Relaxed structures from a DFT study of Au on Al's site at the 1/2⟨110⟩ edge dislocation in Al (Fm-3m)

They can include metastable forms and reference structures, such as a clean host or a free molecule. Learned potentials proposed many of the starting structures, and made any amorphous part.

The defect in the dipole's cell (Al743Au), relaxed in PBEsol with the first 504 atoms held:
744
Lattice="44.2214 0 0 0.0733 27.8419 2.4589 0 0 9.8355" pbc="T T T"
Al 5.705 1.381 0.748
Al 17.616 1.38 0.744
Al 8.663 1.494 0.717
Al 11.652 1.538 0.703
Al 14.649 1.497 0.713
Al 29.39 0.795 0.841
Al 26.454 0.918 0.82
Al 23.516 1.069 0.798
Al 44.054 1.094 0.795
Al 2.763 1.239 0.775
Al 20.571 1.227 0.774
Al 29.549 7.71 0.784
Al 32.38 7.662 0.786
Al 35.214 7.672 0.785
Al 38.047 7.735 0.78
Al 26.724 7.805 0.781
Al 40.875 7.838 0.775
Al 23.913 7.932 0.781
Al 43.688 7.966 0.775
Al 2.254 8.104 0.787
Al 21.132 8.079 0.795
Al 18.395 8.247 0.841
Al 4.997 8.258 0.827
Al 7.69 8.405 0.917
Al 15.707 8.394 0.939
Al 10.361 8.413 1.019
Al 13.035 8.398 1.031
Al 7.086 3.719 1.524
Al 16.238 3.718 1.517
Al 10.112 3.793 1.476
Al 13.195 3.79 1.47
Al 33.798 3.027 1.644
Al 27.994 3.139 1.628
Al 30.898 3.052 1.641
Al 36.697 3.073 1.636
Al 39.597 3.172 1.621
Al 25.085 3.265 1.61
Al 42.499 3.298 1.605
Al 1.188 3.435 1.587
Al 22.164 3.411 1.589
Al 4.118 3.578 1.564
Al 19.221 3.568 1.561
Al 28.193 10.083 1.593
Al 25.406 10.202 1.598
Al 0.751 10.38 1.605
Al 22.637 10.352 1.61
Al 3.505 10.539 1.625
Al 19.889 10.521 1.634
Al 22.864 17.443 1.628
Al 20.097 17.596 1.641
Al 6.101 17.719 1.649
Al 17.312 17.719 1.646
Al 8.904 17.8 1.65
Al 11.71 17.828 1.65
Al 14.514 17.8 1.649
Al 6.241 10.697 1.658
Al 17.155 10.689 1.668
Al 8.977 10.79 1.696
Al 11.7 10.8 1.716
Al 14.421 10.78 1.704
Al 11.655 6.036 2.095
Al 8.524 6.027 2.199
Al 14.783 6.018 2.173
Al 5.454 5.922 2.335
Al 17.883 5.912 2.322
Al 32.364 5.342 2.441
Al 29.497 5.393 2.436
Al 35.23 5.352 2.439
Al 38.097 5.42 2.431
Al 26.625 5.492 2.425
Al 40.967 5.527 2.42
Al 23.745 5.62 2.411
Al 43.842 5.652 2.407
Al 2.512 5.784 2.388
Al 20.845 5.761 2.386
Al 26.855 12.482 2.41
Al 24.095 12.63 2.425
Al 2.047 12.819 2.445
Al 21.346 12.799 2.448
Al 24.37 19.717 2.442
Al 1.468 26.739 2.443
Al 22.008 26.727 2.445
Al 4.394 26.88 2.424
Al 19.069 26.879 2.423
Al 7.321 27.003 2.404
Al 16.133 27.007 2.401
Al 4.802 12.976 2.467
Al 18.598 12.964 2.473
Al 7.563 13.094 2.491
Al 10.326 13.146 2.512
Al 13.083 13.143 2.515
Al 15.841 13.085 2.497
Al 21.592 19.866 2.459
Al 4.633 19.992 2.464
Al 18.784 19.995 2.46
Al 7.463 20.091 2.46
Al 10.297 20.148 2.455
Al 13.13 20.15 2.454
Al 15.961 20.096 2.456
Al 24.955 26.569 2.469
Al 22.045 1.147 3.245
Al 1.297 1.166 3.244
Al 4.233 1.311 3.221
Al 19.095 1.305 3.219
Al 7.181 1.444 3.191
Al 16.135 1.446 3.186
Al 10.153 1.526 3.166
Al 13.155 1.528 3.164
Al 30.964 7.679 3.245
Al 33.797 7.66 3.245
Al 36.631 7.697 3.241
Al 28.135 7.753 3.241
Al 39.463 7.782 3.236
Al 25.316 7.866 3.239
Al 42.284 7.9 3.233
Al 0.865 8.034 3.237
Al 22.517 8.003 3.244
Al 25.527 14.91 3.235
Al 27.922 0.852 3.29
Al 24.986 0.992 3.268
Al 42.591 1.023 3.263
Al 3.632 8.179 3.261
Al 19.757 8.16 3.271
Al 6.349 8.34 3.325
Al 17.047 8.333 3.343
Al 22.78 15.08 3.26
Al 20.027 15.244 3.281
Al 3.373 15.255 3.282
Al 6.145 15.385 3.292
Al 17.263 15.379 3.293
Al 8.927 15.467 3.3
Al 11.709 15.494 3.305
Al 14.488 15.464 3.302
Al 23.22 22.108 3.301
Al 20.329 22.245 3.282
Al 5.983 22.359 3.272
Al 8.851 22.444 3.263
Al 14.583 22.448 3.261
Al 17.453 22.364 3.269
Al 11.717 22.477 3.258
Al 9.027 8.428 3.433
Al 11.697 8.394 3.499
Al 14.37 8.41 3.452
Al 11.652 3.796 3.923
Al 2.65 3.506 4.036
Al 20.697 3.488 4.035
Al 17.735 3.647 4
Al 5.596 3.651 4.005
Al 8.59 3.769 3.958
Al 14.726 3.768 3.95
Al 32.348 3.03 4.102
Al 35.247 3.042 4.1
Al 29.447 3.089 4.094
Al 38.147 3.118 4.088
Al 26.541 3.199 4.078
Al 41.047 3.233 4.072
Al 23.627 3.337 4.059
Al 43.952 3.366 4.055
Al 29.592 10.04 4.051
Al 26.798 10.138 4.054
Al 24.019 10.274 4.062
Al 43.587 10.305 4.057
Al 21.261 10.434 4.079
Al 2.13 10.458 4.072
Al 4.874 10.62 4.099
Al 18.521 10.609 4.109
Al 15.787 10.747 4.146
Al 7.609 10.757 4.136
Al 24.239 17.359 4.075
Al 21.483 17.522 4.095
Al 4.702 17.663 4.107
Al 18.706 17.662 4.103
Al 7.502 17.765 4.108
Al 10.307 17.821 4.109
Al 13.113 17.821 4.108
Al 15.914 17.766 4.107
Al 24.828 24.307 4.126
Al 21.895 24.46 4.102
Al 4.472 24.598 4.084
Al 18.979 24.6 4.082
Al 7.372 24.71 4.068
Al 16.072 24.715 4.065
Al 10.271 24.779 4.057
Al 13.17 24.782 4.056
Al 10.341 10.801 4.169
Al 13.059 10.794 4.173
Al 10.096 6.039 4.586
Al 13.213 6.032 4.57
Al 6.968 5.985 4.738
Al 16.353 5.978 4.715
Al 19.376 5.836 4.822
Al 3.973 5.853 4.828
Al 11.724 27.094 4.846
Al 33.797 5.339 4.899
Al 28.062 5.438 4.89
Al 30.931 5.361 4.898
Al 36.663 5.38 4.894
Al 39.532 5.47 4.885
Al 25.187 5.554 4.878
Al 42.403 5.588 4.873
Al 1.063 5.718 4.858
Al 22.299 5.689 4.859
Al 25.473 12.552 4.875
Al 22.72 12.714 4.894
Al 3.424 12.899 4.914
Al 19.973 12.884 4.919
Al 6.181 13.042 4.938
Al 17.221 13.032 4.944
Al 22.986 19.793 4.912
Al 20.191 19.933 4.919
Al 6.047 20.046 4.921
Al 17.374 20.05 4.917
Al 8.88 20.126 4.916
Al 14.546 20.129 4.914
Al 11.713 20.156 4.913
Al 26.432 26.49 4.943
Al 23.481 26.648 4.915
Al 2.931 26.811 4.892
Al 20.538 26.804 4.893
Al 5.857 26.946 4.872
Al 17.601 26.947 4.871
Al 8.787 27.05 4.854
Al 14.664 27.054 4.852
Al 8.945 13.128 4.961
Al 14.462 13.121 4.967
Al 11.705 13.151 4.976
Al 8.663 1.494 5.635
Al 11.652 1.538 5.621
Al 14.649 1.497 5.631
Al 26.454 0.919 5.738
Al 23.516 1.069 5.716
Al 44.054 1.094 5.713
Al 2.763 1.239 5.692
Al 20.571 1.227 5.692
Al 5.705 1.381 5.666
Al 17.616 1.38 5.662
Al 29.549 7.71 5.702
Al 32.38 7.662 5.704
Al 35.214 7.672 5.702
Al 38.047 7.735 5.698
Al 26.724 7.805 5.698
Al 40.875 7.838 5.693
Al 23.913 7.932 5.698
Al 43.688 7.966 5.693
Al 2.254 8.104 5.704
Al 21.132 8.079 5.712
Al 4.997 8.258 5.745
Al 24.154 14.994 5.707
Al 21.405 15.164 5.73
Al 4.758 15.325 5.746
Al 18.647 15.317 5.747
Al 21.772 22.178 5.749
Al 4.548 22.304 5.736
Al 18.89 22.308 5.734
Al 7.418 22.407 5.726
Al 16.018 22.412 5.723
Al 10.284 22.468 5.719
Al 13.15 22.47 5.718
Al 29.39 0.795 5.759
Al 18.395 8.247 5.759
Al 7.69 8.405 5.835
Al 7.536 15.433 5.756
Al 15.876 15.428 5.757
Al 10.318 15.488 5.762
Al 13.099 15.486 5.763
Al 24.678 22.036 5.776
Al 10.361 8.413 5.937
Al 13.035 8.397 5.948
Al 15.707 8.394 5.856
Al 7.086 3.719 6.442
Al 16.238 3.718 6.435
Al 10.112 3.792 6.393
Al 13.195 3.789 6.388
Al 27.994 3.139 6.546
Al 39.597 3.172 6.539
Al 25.085 3.265 6.528
Al 42.499 3.298 6.522
Al 1.188 3.435 6.505
Al 22.164 3.411 6.507
Al 4.118 3.578 6.481
Al 19.221 3.568 6.479
Al 28.193 10.083 6.511
Al 25.406 10.202 6.516
Al 0.751 10.38 6.522
Al 22.637 10.352 6.528
Al 3.505 10.539 6.543
Al 22.864 17.443 6.545
Al 20.435 24.532 6.55
Al 5.922 24.658 6.534
Al 17.525 24.662 6.532
Al 8.822 24.752 6.52
Al 11.72 24.79 6.514
Al 14.621 24.756 6.518
Al 33.798 3.027 6.561
Al 30.898 3.052 6.558
Al 36.697 3.073 6.554
Al 19.889 10.521 6.552
Al 6.241 10.697 6.576
Al 17.155 10.689 6.586
Al 8.977 10.79 6.614
Al 11.7 10.8 6.634
Al 14.421 10.78 6.622
Al 20.097 17.596 6.559
Al 6.101 17.719 6.567
Al 17.312 17.719 6.564
Al 8.904 17.8 6.567
Al 11.71 17.828 6.567
Al 14.514 17.8 6.566
Al 23.359 24.385 6.572
Al 3.02 24.534 6.551
Al 11.655 6.036 7.013
Al 8.525 6.027 7.116
Al 14.782 6.018 7.09
Al 17.883 5.912 7.24
Al 38.097 5.42 7.349
Al 26.625 5.492 7.343
Al 40.967 5.527 7.338
Al 23.745 5.62 7.328
Al 43.842 5.652 7.325
Al 2.512 5.784 7.306
Al 20.845 5.761 7.304
Al 5.454 5.922 7.253
Al 26.855 12.481 7.327
Al 24.095 12.63 7.343
Al 4.394 26.88 7.342
Al 19.069 26.879 7.341
Al 7.321 27.003 7.321
Al 16.133 27.007 7.319
Al 10.255 27.081 7.307
Al 13.195 27.084 7.307
Al 32.364 5.342 7.358
Al 29.497 5.393 7.354
Al 35.23 5.352 7.356
Al 2.047 12.819 7.362
Al 21.346 12.799 7.365
Al 4.802 12.976 7.385
Al 18.598 12.964 7.391
Al 7.563 13.094 7.408
Al 10.326 13.146 7.43
Al 13.083 13.143 7.433
Al 15.841 13.085 7.415
Al 24.37 19.717 7.36
Al 21.592 19.866 7.376
Al 4.633 19.992 7.382
Al 18.784 19.995 7.377
Al 7.463 20.091 7.377
Al 10.297 20.148 7.373
Al 13.13 20.15 7.372
Al 15.961 20.096 7.374
Al 24.955 26.569 7.387
Al 1.468 26.739 7.361
Al 22.008 26.727 7.363
Al 4.233 1.311 8.139
Al 19.095 1.305 8.136
Al 7.181 1.444 8.108
Al 16.135 1.446 8.104
Al 10.153 1.526 8.083
Al 13.154 1.528 8.081
Al 27.922 0.852 8.207
Al 24.986 0.992 8.185
Al 42.591 1.023 8.18
Al 22.045 1.147 8.163
Al 1.297 1.166 8.161
Al 30.964 7.68 8.162
Al 33.797 7.66 8.162
Al 36.631 7.697 8.159
Al 28.135 7.753 8.158
Al 39.463 7.782 8.153
Al 25.316 7.866 8.156
Al 42.284 7.9 8.15
Al 0.865 8.034 8.155
Al 22.518 8.003 8.161
Al 3.632 8.179 8.178
Al 19.757 8.159 8.188
Al 6.349 8.34 8.242
Al 25.527 14.91 8.153
Al 22.78 15.08 8.178
Al 20.027 15.244 8.198
Al 3.373 15.255 8.199
Al 6.145 15.385 8.21
Al 17.263 15.379 8.211
Al 8.927 15.467 8.218
Al 11.709 15.494 8.223
Al 14.488 15.464 8.22
Al 23.22 22.108 8.219
Al 20.329 22.245 8.2
Al 5.983 22.359 8.19
Al 8.851 22.444 8.18
Al 14.583 22.448 8.178
Al 17.453 22.364 8.187
Al 11.717 22.477 8.176
Al 17.047 8.334 8.26
Al 9.026 8.428 8.35
Al 11.697 8.394 8.416
Al 14.37 8.41 8.369
Al 11.652 3.796 8.841
Al 17.735 3.647 8.917
Al 5.597 3.651 8.922
Al 8.59 3.769 8.875
Al 14.726 3.768 8.867
Al 32.348 3.03 9.02
Al 35.247 3.042 9.017
Al 29.447 3.089 9.011
Al 38.147 3.118 9.005
Al 26.541 3.199 8.996
Al 41.047 3.233 8.989
Al 23.627 3.337 8.976
Al 43.952 3.366 8.972
Al 2.649 3.506 8.953
Al 20.697 3.488 8.953
Al 29.592 10.04 8.968
Al 26.798 10.138 8.971
Al 24.019 10.274 8.979
Al 43.587 10.305 8.975
Al 21.261 10.434 8.996
Al 2.13 10.458 8.99
Al 4.874 10.62 9.017
Al 18.522 10.609 9.026
Al 24.239 17.359 8.993
Al 21.483 17.522 9.012
Al 4.702 17.663 9.024
Al 18.706 17.662 9.021
Al 7.502 17.765 9.025
Al 10.307 17.821 9.026
Al 13.113 17.821 9.025
Al 15.914 17.766 9.024
Al 24.828 24.307 9.044
Al 21.895 24.46 9.019
Al 4.472 24.598 9.001
Al 18.979 24.6 8.999
Al 7.372 24.71 8.985
Al 16.072 24.715 8.983
Al 10.271 24.779 8.975
Al 13.17 24.782 8.974
Al 15.787 10.747 9.063
Al 7.609 10.757 9.053
Al 10.341 10.801 9.086
Al 13.059 10.794 9.09
Al 10.095 6.039 9.503
Al 13.213 6.032 9.488
Al 16.352 5.978 9.631
Al 19.376 5.836 9.739
Al 3.973 5.853 9.745
Al 6.968 5.985 9.654
Al 33.797 5.339 9.816
Al 28.062 5.438 9.807
Al 30.931 5.361 9.815
Al 36.663 5.38 9.811
Al 39.532 5.47 9.802
Al 25.187 5.554 9.795
Al 42.403 5.588 9.79
Al 1.063 5.718 9.775
Al 22.299 5.689 9.777
Al 25.473 12.552 9.792
Al 22.72 12.714 9.812
Al 3.424 12.899 9.832
Al 19.973 12.884 9.837
Al 22.986 19.793 9.829
Al 20.191 19.933 9.836
Al 6.047 20.046 9.838
Al 17.374 20.05 9.834
Al 8.88 20.126 9.833
Al 14.546 20.129 9.831
Al 11.713 20.156 9.83
Al 23.481 26.648 9.833
Al 2.931 26.811 9.81
Al 20.538 26.804 9.81
Al 5.857 26.946 9.79
Al 17.601 26.948 9.788
Al 8.787 27.05 9.771
Al 11.724 27.094 9.764
Al 14.664 27.054 9.77
Al 6.181 13.042 9.855
Al 17.221 13.032 9.861
Al 8.945 13.128 9.878
Al 14.462 13.122 9.884
Al 11.705 13.151 9.893
Al 26.432 26.49 9.86
Al 24.154 14.994 10.624
Al 21.405 15.164 10.648
Al 7.418 22.407 10.643
Al 16.018 22.412 10.64
Al 10.284 22.468 10.636
Al 13.15 22.47 10.635
Al 4.758 15.325 10.664
Al 18.647 15.317 10.664
Al 7.536 15.433 10.673
Al 15.876 15.428 10.674
Al 10.318 15.488 10.68
Al 13.099 15.486 10.681
Al 24.677 22.036 10.693
Al 21.772 22.178 10.667
Al 4.548 22.304 10.654
Al 18.89 22.308 10.651
Al 17.525 24.662 11.449
Al 8.822 24.751 11.437
Al 11.72 24.79 11.431
Al 14.621 24.756 11.435
Al 23.359 24.385 11.489
Al 3.02 24.534 11.468
Al 20.435 24.532 11.468
Al 5.922 24.658 11.452
Al 10.255 27.081 12.225
Al 13.195 27.084 12.224
Al 32.334 0.723 0.849
Al 35.27 0.739 0.845
Al 38.201 0.825 0.828
Al 41.129 0.954 0.812
Al 31.075 17.031 1.539
Al 33.789 17.003 1.54
Al 30.992 10.008 1.592
Al 33.795 9.986 1.592
Al 36.603 10.021 1.592
Al 39.408 10.108 1.593
Al 42.198 10.235 1.595
Al 36.519 17.002 1.581
Al 28.343 17.111 1.57
Al 39.261 17.129 1.601
Al 25.609 17.272 1.603
Al 41.991 17.304 1.624
Al 0.527 17.457 1.639
Al 3.305 17.598 1.647
Al 32.465 19.419 2.2
Al 35.128 19.394 2.235
Al 29.787 19.414 2.291
Al 32.404 12.326 2.398
Al 35.185 12.327 2.402
Al 29.626 12.377 2.401
Al 37.969 12.389 2.41
Al 40.746 12.51 2.417
Al 43.51 12.66 2.428
Al 37.803 19.392 2.38
Al 27.101 19.546 2.39
Al 40.484 19.583 2.422
Al 43.244 19.733 2.46
Al 1.815 19.866 2.465
Al 30.877 26.313 2.529
Al 33.891 26.269 2.526
Al 36.865 26.33 2.511
Al 27.91 26.418 2.498
Al 39.82 26.451 2.479
Al 42.762 26.595 2.46
Al 31.037 14.686 3.192
Al 33.796 14.663 3.192
Al 36.556 14.681 3.219
Al 28.279 14.768 3.211
Al 39.319 14.791 3.234
Al 33.802 0.72 3.308
Al 30.861 0.75 3.305
Al 36.735 0.773 3.298
Al 39.665 0.887 3.278
Al 42.074 14.941 3.25
Al 0.609 15.1 3.267
Al 26.15 21.959 3.345
Al 41.554 21.977 3.309
Al 0.239 22.115 3.295
Al 3.113 22.243 3.282
Al 38.573 21.835 3.379
Al 29.199 21.825 3.464
Al 35.49 21.764 3.533
Al 32.316 21.777 3.607
Al 32.433 17.016 3.993
Al 35.152 17.018 4.003
Al 29.708 17.058 4.012
Al 37.888 17.068 4.047
Al 26.974 17.184 4.045
Al 32.393 9.991 4.051
Al 35.2 9.996 4.05
Al 38.006 10.059 4.051
Al 40.805 10.168 4.052
Al 40.621 17.223 4.073
Al 43.368 17.38 4.092
Al 1.916 17.529 4.101
Al 39.938 24.184 4.132
Al 42.881 24.328 4.114
Al 1.571 24.467 4.1
Al 30.812 24.041 4.216
Al 33.901 24.001 4.211
Al 27.796 24.149 4.161
Al 36.954 24.052 4.18
Al 31.112 19.404 4.701
Al 33.781 19.414 4.662
Al 36.456 19.383 4.755
Al 28.439 19.462 4.804
Al 31.015 12.345 4.858
Al 33.795 12.318 4.859
Al 28.24 12.423 4.864
Al 36.578 12.351 4.867
Al 39.358 12.444 4.872
Al 42.128 12.585 4.88
Al 0.667 12.739 4.895
Al 39.141 19.504 4.87
Al 25.739 19.634 4.881
Al 41.866 19.659 4.908
Al 0.419 19.799 4.922
Al 3.223 19.931 4.925
Al 41.294 26.525 4.925
Al 44.228 26.668 4.909
Al 32.384 26.276 4.988
Al 35.379 26.288 4.982
Al 29.391 26.355 4.975
Al 38.347 26.387 4.952
Al 32.415 14.667 5.645
Al 38.202 0.827 5.747
Al 41.13 0.954 5.729
Al 29.657 14.721 5.66
Al 35.173 14.667 5.663
Al 37.94 14.73 5.687
Al 26.901 14.833 5.681
Al 40.698 14.868 5.7
Al 43.452 15.023 5.719
Al 1.99 15.179 5.733
Al 1.679 22.179 5.748
Al 32.329 0.726 5.768
Al 35.27 0.74 5.764
Al 27.652 21.886 5.849
Al 40.107 21.921 5.782
Al 43.018 22.051 5.76
Al 37.041 21.79 5.939
Al 30.775 21.79 6.016
Al 33.909 21.767 6.054
Al 30.991 10.008 6.509
Al 33.796 9.988 6.51
Al 36.603 10.022 6.51
Al 39.407 10.11 6.51
Al 42.199 10.235 6.513
Al 31.079 17.031 6.461
Al 33.795 17.005 6.461
Al 36.52 17.025 6.474
Al 28.342 17.11 6.486
Al 39.246 17.152 6.527
Al 25.609 17.271 6.521
Al 41.984 17.308 6.547
Al 0.527 17.456 6.556
Al 3.305 17.599 6.565
Al 29.295 24.081 6.645
Al 38.459 24.119 6.607
Al 26.306 24.228 6.601
Al 41.42 24.265 6.58
Al 0.118 24.399 6.566
Al 32.359 24.016 6.685
Al 35.433 24.023 6.664
Al 32.457 19.42 7.132
Al 35.113 19.377 7.136
Al 29.783 19.413 7.206
Al 32.403 12.324 7.316
Al 35.187 12.327 7.32
Al 29.627 12.378 7.319
Al 37.967 12.389 7.328
Al 40.746 12.509 7.334
Al 43.51 12.661 7.346
Al 37.774 19.447 7.29
Al 27.099 19.545 7.308
Al 40.475 19.597 7.356
Al 43.241 19.731 7.374
Al 1.815 19.866 7.384
Al 30.883 26.306 7.441
Al 33.882 26.275 7.45
Al 36.869 26.328 7.43
Al 27.91 26.418 7.417
Al 39.824 26.455 7.399
Al 42.764 26.598 7.376
Al 31.038 14.69 8.111
Al 33.79 14.651 8.107
Al 36.555 14.693 8.133
Al 28.278 14.768 8.129
Al 39.324 14.78 8.147
Al 33.803 0.719 8.224
Al 30.861 0.752 8.224
Al 36.736 0.777 8.215
Al 39.663 0.884 8.197
Al 42.075 14.944 8.168
Al 0.611 15.1 8.186
Al 41.575 21.991 8.231
Al 0.241 22.113 8.212
Al 3.114 22.242 8.201
Al 38.66 21.869 8.268
Al 26.15 21.959 8.261
Al 29.19 21.825 8.381
Al 32.353 21.778 8.518
Al 35.468 21.753 8.466
Al 32.447 17.03 8.915
Al 35.151 16.998 8.925
Al 29.711 17.059 8.927
Al 32.393 9.991 8.968
Al 35.2 9.995 8.969
Al 38.005 10.058 8.969
Al 40.804 10.168 8.97
Al 37.89 17.055 8.958
Al 26.977 17.185 8.963
Al 40.61 17.233 8.992
Al 43.366 17.381 9.007
Al 1.913 17.529 9.02
Al 42.882 24.332 9.033
Al 1.571 24.466 9.017
Al 30.815 24.037 9.123
Al 33.9 24.014 9.146
Al 36.96 24.018 9.09
Al 27.794 24.15 9.081
Al 39.951 24.198 9.06
Al 31.117 19.408 9.614
Al 33.803 19.442 9.588
Au 36.457 19.334 9.696
Al 28.444 19.462 9.723
Al 31.014 12.344 9.775
Al 33.795 12.317 9.777
Al 28.239 12.423 9.781
Al 36.577 12.354 9.782
Al 39.358 12.441 9.79
Al 42.129 12.582 9.797
Al 0.669 12.739 9.812
Al 39.116 19.519 9.777
Al 25.741 19.634 9.799
Al 41.862 19.664 9.823
Al 0.415 19.799 9.84
Al 3.223 19.931 9.842
Al 41.297 26.527 9.848
Al 44.228 26.669 9.829
Al 32.38 26.28 9.907
Al 35.389 26.282 9.898
Al 29.394 26.354 9.889
Al 38.341 26.382 9.871
Al 29.659 14.721 10.578
Al 32.417 14.669 10.564
Al 35.174 14.669 10.574
Al 37.938 14.729 10.597
Al 26.902 14.833 10.6
Al 40.698 14.861 10.616
Al 43.452 15.021 10.636
Al 1.99 15.179 10.652
Al 40.078 21.916 10.714
Al 43.015 22.05 10.681
Al 1.677 22.178 10.665
Al 37.071 21.755 10.807
Al 27.648 21.885 10.768
Al 30.764 21.793 10.915
Al 33.844 21.796 11
Al 38.451 24.113 11.531
Al 26.306 24.228 11.519
Al 41.414 24.257 11.504
Al 0.117 24.398 11.484
Al 32.335 24.033 11.608
Al 35.451 24.003 11.569
Al 29.297 24.082 11.562
